Relaxed surfaces of MnPd3Ge2 (P-62m)

Miller indices refer to the conventional cell with roughly a = 6.7 Å, c = 7.1 Å. A slab's termination, or an adsorbate's site, needn't be the most stable one. Unless it was free, the lattice is the bulk crystal's, which may come from another functional.

A (0001) slab (12 Ge, 6 Mn and 18 Pd atoms, net moment 0.7 μB), relaxed in r2SCAN with the first 18 atoms held:
36
Lattice="6.6316 0 0 -3.3158 5.7432 0 0 0 26.9704" pbc="T T F"
Ge 0 0 10.74
Mn 2.7 0 10.74
Mn -1.35 2.339 10.74
Mn 1.966 3.404 10.74
Pd 4.898 0 12.497
Pd 0.867 1.501 12.497
Pd -2.449 4.242 12.497
Ge 3.316 1.914 12.63
Ge 0 3.829 12.63
Ge 0 0 14.34
Pd 2.623 0 14.34
Pd -1.312 2.272 14.34
Pd 2.004 3.471 14.34
Ge 3.316 1.914 16.05
Ge 0 3.829 16.05
Pd 4.898 0 16.183
Pd 0.867 1.501 16.183
Pd -2.449 4.242 16.183
Ge 0 0 7.095
Pd 2.51 0 7.327
Pd -1.255 2.173 7.327
Pd 2.061 3.57 7.327
Ge 3.316 1.914 8.719
Ge 0 3.829 8.719
Pd 4.876 0 9.038
Pd 0.878 1.52 9.038
Pd -2.438 4.223 9.038
Ge 0 0 17.965
Mn 2.717 0 17.966
Mn -1.359 2.353 17.966
Mn 1.957 3.39 17.966
Pd 4.868 0 19.618
Pd 0.882 1.528 19.618
Pd -2.434 4.216 19.618
Ge 3.316 1.914 19.8
Ge 0 3.829 19.8

A (10-10) slab (24 Ge, 12 Mn and 36 Pd atoms), relaxed in r2SCAN with the first 28 atoms held:
72
Lattice="6.6316 0 0 0 14.4001 0 0 0 24.2651" pbc="T T F"
Mn 1.966 0 10.544
Mn 1.966 7.2 10.544
Pd 2.004 3.6 10.611
Pd 2.004 10.8 10.611
Ge 0 1.89 10.969
Ge 0 5.31 10.969
Ge 0 9.09 10.969
Ge 0 12.51 10.969
Pd 4.183 1.757 11.382
Pd 4.183 5.443 11.382
Pd 4.183 8.957 11.382
Pd 4.183 12.643 11.382
Ge 3.316 0 12.883
Mn 6.016 0 12.883
Pd 1.582 1.757 12.883
Ge 3.316 3.6 12.883
Pd 5.939 3.6 12.883
Pd 1.582 5.443 12.883
Ge 3.316 7.2 12.883
Mn 6.016 7.2 12.883
Pd 1.582 8.957 12.883
Ge 3.316 10.8 12.883
Pd 5.939 10.8 12.883
Pd 1.582 12.643 12.883
Pd 4.183 1.757 14.384
Pd 4.183 5.443 14.384
Pd 4.183 8.957 14.384
Pd 4.183 12.643 14.384
Ge 0.206 0 6.801
Ge 0.206 7.2 6.801
Ge 0.041 3.6 7.183
Ge 0.041 10.8 7.183
Mn 2.726 0 7.339
Pd 4.985 1.584 7.251
Pd 4.985 5.616 7.251
Mn 2.726 7.2 7.339
Pd 4.985 8.784 7.251
Pd 4.985 12.816 7.251
Pd 2.632 3.6 7.471
Pd 2.632 10.8 7.471
Pd 0.872 1.682 8.616
Pd 0.872 5.518 8.616
Pd 0.872 8.882 8.616
Pd 0.872 12.718 8.616
Ge 3.34 1.886 9.07
Ge 3.34 5.314 9.07
Ge 3.34 9.086 9.07
Ge 3.34 12.514 9.07
Pd 5.376 3.6 9.391
Pd 5.376 10.8 9.391
Mn 5.407 0 9.451
Mn 5.407 7.2 9.451
Ge 0.004 1.866 14.815
Ge 0.004 5.334 14.815
Ge 0.004 9.066 14.815
Ge 0.004 12.534 14.815
Pd 1.931 3.6 15.124
Pd 1.931 10.8 15.124
Mn 2.119 0 15.208
Mn 2.119 7.2 15.208
Mn 5.289 0 16.305
Pd 5.463 3.6 16.276
Mn 5.289 7.2 16.305
Pd 5.463 10.8 16.276
Ge 3.372 2.187 16.786
Ge 3.372 5.013 16.786
Ge 3.372 9.387 16.786
Ge 3.372 12.214 16.786
Pd 0.965 1.446 16.982
Pd 0.965 5.754 16.982
Pd 0.965 8.646 16.982
Pd 0.965 12.954 16.982

A (20-21) slab (24 Ge, 12 Mn and 36 Pd atoms, net moment 0.1 μB), relaxed in r2SCAN with the first 28 atoms held:
72
Lattice="6.6316 0 0 3.3158 15.5031 0 0 0 24.6933" pbc="T T F"
Pd 4.183 0.061 10.397
Pd 2.004 2.058 10.364
Pd 7.498 7.764 10.519
Pd 4.898 11.743 10.49
Mn 5.281 5.821 10.646
Ge 3.316 7.734 10.952
Ge 6.632 13.376 11.141
Mn 9.332 13.376 11.141
Ge 6.632 3.514 11.33
Mn 1.966 5.427 11.636
Pd 4.183 3.484 11.763
Pd 4.898 15.008 11.792
Pd 5.32 9.19 11.917
Pd 7.498 11.187 11.884
Ge 3.316 10.91 12.219
Ge 3.316 1.216 12.475
Pd 5.939 1.216 12.475
Ge 6.632 7.025 12.73
Pd 2.004 8.746 13.032
Pd 4.183 6.749 13.065
Pd 1.582 2.928 13.157
Pd 7.498 14.452 13.186
Mn 5.281 12.509 13.313
Ge 3.316 14.422 13.619
Ge 3.316 4.56 13.808
Mn 6.016 4.56 13.808
Ge 6.632 10.201 13.997
Mn 8.597 12.114 14.303
Ge 6.765 3.231 7.308
Ge 3.371 9.262 7.485
Pd 2.621 3.108 7.598
Pd 7.63 8.945 7.823
Pd 0.864 0.936 7.893
Pd 5.185 10.797 7.889
Pd 4.972 5.023 7.969
Ge 3.362 0.811 8.075
Ge 6.717 6.73 8.056
Mn 8.792 14.584 8.176
Ge 3.321 12.304 8.506
Mn 2.697 6.662 8.595
Mn 5.199 14.1 8.95
Pd 5.227 2.396 9.112
Pd 4.952 8.125 9.053
Pd 7.532 12.286 9.107
Pd 7.456 4.676 9.253
Ge 3.294 4.256 9.597
Ge 6.618 10.007 9.788
Pd 2.652 10.007 9.882
Ge 6.652 0.424 10.09
Pd 1.563 6.131 14.43
Pd 1.984 0.371 14.505
Pd 4.137 10.243 14.466
Pd 4.123 2.37 14.596
Ge 6.615 1.993 14.818
Pd 5.955 7.946 15.059
Ge 3.278 7.938 15.15
Ge 6.559 13.985 15.542
Pd 4.161 13.42 15.725
Pd 8.635 15.466 15.739
Pd 4.198 5.647 15.845
Pd 8.278 9.858 15.922
Mn 1.844 3.747 15.988
Mn 6.001 11.343 16.272
Ge 6.62 5.595 16.436
Ge 3.333 1.241 16.7
Mn 5.486 3.321 16.742
Pd 8.176 12.724 16.8
Ge 3.487 11.31 16.852
Pd 0.896 1.409 16.952
Pd 1.791 7.17 17.004
Pd 4.276 9.023 17.11
Ge 6.657 8.767 17.442

A (0001) slab (24 Ge, 12 Mn and 36 Pd atoms), relaxed in r2SCAN:
72
Lattice="6.6316 0 0 0 11.4863 0 0 0 28.6801" pbc="T T F"
Ge 0.203 11.153 7.224
Pd 2.606 11.378 7.464
Pd 1.762 8.135 7.804
Pd 5.609 9.135 7.76
Ge 6.298 6.828 8.031
Ge 3.314 2.024 8.587
Ge 6.556 3.83 8.682
Pd 0.851 1.592 8.795
Pd 4.161 4.318 8.822
Ge 3.455 9.572 8.866
Pd 4.966 0.131 8.956
Pd 1.564 5.633 8.983
Pd 4.169 7.188 9.168
Pd 1.016 10.117 9.472
Mn 5.11 2.476 10.597
Mn 1.872 3.344 10.65
Mn 1.848 7.919 10.64
Mn 2.765 0.328 10.682
Ge 3.269 5.57 10.73
Mn 6.021 5.629 10.701
Mn 5.398 9.188 10.694
Ge 6.614 0.346 10.76
Pd 4.161 7.252 12.388
Pd 0.898 10.06 12.379
Pd 4.886 0.049 12.495
Pd 1.584 5.724 12.535
Pd 0.907 1.599 12.607
Pd 4.21 4.265 12.56
Ge 0.001 7.664 12.567
Ge 3.319 9.609 12.588
Ge 3.341 1.983 12.683
Ge 6.628 3.853 12.691
Pd 2 8.052 14.248
Pd 5.361 9.235 14.219
Ge 0.015 0.03 14.326
Pd 2.626 0.033 14.333
Pd 5.942 5.776 14.346
Pd 5.316 2.309 14.431
Ge 3.331 5.773 14.354
Pd 2.045 3.492 14.461
Ge 0.025 7.726 15.996
Ge 3.312 9.596 15.989
Ge 3.317 1.921 16.113
Ge 0.003 3.866 16.091
Pd 4.222 7.342 16.072
Pd 0.894 10.008 16.119
Pd 4.9 11.467 16.144
Pd 1.57 5.792 16.184
Pd 0.845 1.509 16.292
Pd 4.214 4.316 16.3
Ge 3.298 6.089 17.919
Ge 6.585 11.313 17.95
Mn 5.163 2.175 18.04
Mn 2.082 3.445 17.985
Mn 6.081 6.071 17.998
Mn 5.188 9.087 18.03
Mn 2.705 11.372 17.978
Mn 1.795 8.219 18.083
Pd 4.332 4.374 19.207
Pd 0.854 1.445 19.511
Pd 1.65 5.874 19.724
Pd 4.879 11.376 19.696
Ge 0.14 3.829 19.813
Pd 4.167 7.335 19.884
Pd 0.845 10.061 19.857
Ge 3.241 9.573 19.997
Ge 6.63 7.767 20.092
Ge 2.983 1.084 20.648
Pd 5.078 2.391 20.875
Pd 2.294 3.392 20.919
Pd 5.922 5.634 21.215
Ge 3.519 5.409 21.456
